Relaxed structures from a DFT study of a single Cu adatom on Co(0001) with Ir in a quarter of its top layer

They can include metastable forms and reference structures, such as a clean host or a free molecule. Learned potentials proposed many of the starting structures, and made any amorphous part.

A clean slab (Co60Ir4, net moment 112.3 μB), relaxed in r2SCAN+rVV10 with the first 32 atoms held:
64
Lattice="9.8556 0 0 4.9278 8.5352 0 0 0 21.5" pbc="T T F"
Co 0 0 2
Co 2.464 0 2
Co 4.928 0 2
Co 7.392 0 2
Co 1.232 2.134 2
Co 3.696 2.134 2
Co 6.16 2.134 2
Co 8.624 2.134 2
Co 2.464 4.268 2
Co 4.928 4.268 2
Co 7.392 4.268 2
Co 9.856 4.268 2
Co 3.696 6.401 2
Co 6.16 6.401 2
Co 8.624 6.401 2
Co 11.088 6.401 2
Co 2.464 1.423 4.003
Co 4.928 1.423 4.003
Co 7.392 1.423 4.003
Co 9.856 1.423 4.003
Co 3.696 3.556 4.003
Co 6.16 3.556 4.003
Co 8.624 3.556 4.003
Co 11.088 3.556 4.003
Co 4.928 5.69 4.003
Co 7.392 5.69 4.003
Co 9.856 5.69 4.003
Co 12.319 5.69 4.003
Co 6.16 7.824 4.003
Co 8.624 7.824 4.003
Co 11.088 7.824 4.003
Co 13.551 7.824 4.003
Co 0 0 6.084
Co 4.928 0 6.084
Co 3.707 2.14 6.064
Co 6.149 2.14 6.064
Co 8.634 2.14 6.064
Co 11.077 2.14 6.064
Co 2.464 4.268 6.084
Co 4.928 4.255 6.064
Co 7.392 4.268 6.084
Co 9.856 4.255 6.064
Co 6.17 6.408 6.064
Co 8.613 6.408 6.064
Co 11.098 6.408 6.064
Co 13.541 6.408 6.064
Co 7.392 8.523 6.064
Co 12.32 8.523 6.064
Co 4.928 1.425 8.029
Co 9.856 1.425 8.029
Co 3.698 3.555 8.029
Co 6.158 3.555 8.029
Co 8.626 3.555 8.029
Co 11.085 3.555 8.029
Co 7.392 5.692 8.029
Co 12.32 5.692 8.029
Co 6.162 7.823 8.029
Co 8.622 7.823 8.029
Co 11.09 7.823 8.029
Co 13.549 7.823 8.029
Ir 2.464 1.423 8.121
Ir 7.392 1.423 8.121
Ir 4.928 5.69 8.121
Ir 9.856 5.69 8.121

A clean slab (Co60Ir4, net moment 106.3 μB), relaxed in RPBE with the first 32 atoms held:
64
Lattice="10.0624 0 0 5.0312 8.7143 0 0 0 21.9511" pbc="T T F"
Co 0 0 2.042
Co 2.516 0 2.042
Co 5.031 0 2.042
Co 7.547 0 2.042
Co 1.258 2.179 2.042
Co 3.773 2.179 2.042
Co 6.289 2.179 2.042
Co 8.805 2.179 2.042
Co 2.516 4.357 2.042
Co 5.031 4.357 2.042
Co 7.547 4.357 2.042
Co 10.062 4.357 2.042
Co 3.773 6.536 2.042
Co 6.289 6.536 2.042
Co 8.805 6.536 2.042
Co 11.32 6.536 2.042
Co 2.516 1.452 4.087
Co 5.031 1.452 4.087
Co 7.547 1.452 4.087
Co 10.062 1.452 4.087
Co 3.773 3.631 4.087
Co 6.289 3.631 4.087
Co 8.805 3.631 4.087
Co 11.32 3.631 4.087
Co 5.031 5.809 4.087
Co 7.547 5.809 4.087
Co 10.062 5.809 4.087
Co 12.578 5.809 4.087
Co 6.289 7.988 4.087
Co 8.805 7.988 4.087
Co 11.32 7.988 4.087
Co 13.836 7.988 4.087
Co 0 0 6.184
Co 5.031 0 6.184
Co 3.784 2.185 6.166
Co 6.278 2.185 6.166
Co 8.816 2.185 6.166
Co 11.309 2.185 6.166
Co 5.031 4.344 6.166
Co 10.062 4.344 6.166
Co 2.516 4.357 6.184
Co 7.547 4.357 6.184
Co 6.3 6.542 6.166
Co 8.794 6.542 6.166
Co 11.331 6.542 6.166
Co 13.825 6.542 6.166
Co 7.547 8.702 6.166
Co 12.578 8.702 6.166
Ir 2.516 1.452 8.244
Co 5.031 1.453 8.174
Ir 7.547 1.452 8.244
Co 10.062 1.453 8.174
Co 3.774 3.63 8.174
Co 6.288 3.63 8.174
Co 8.806 3.63 8.174
Co 11.319 3.63 8.174
Ir 5.031 5.809 8.244
Co 7.547 5.811 8.174
Ir 10.062 5.809 8.244
Co 12.578 5.811 8.174
Co 6.29 7.987 8.174
Co 8.804 7.987 8.174
Co 11.321 7.987 8.174
Co 13.835 7.987 8.174
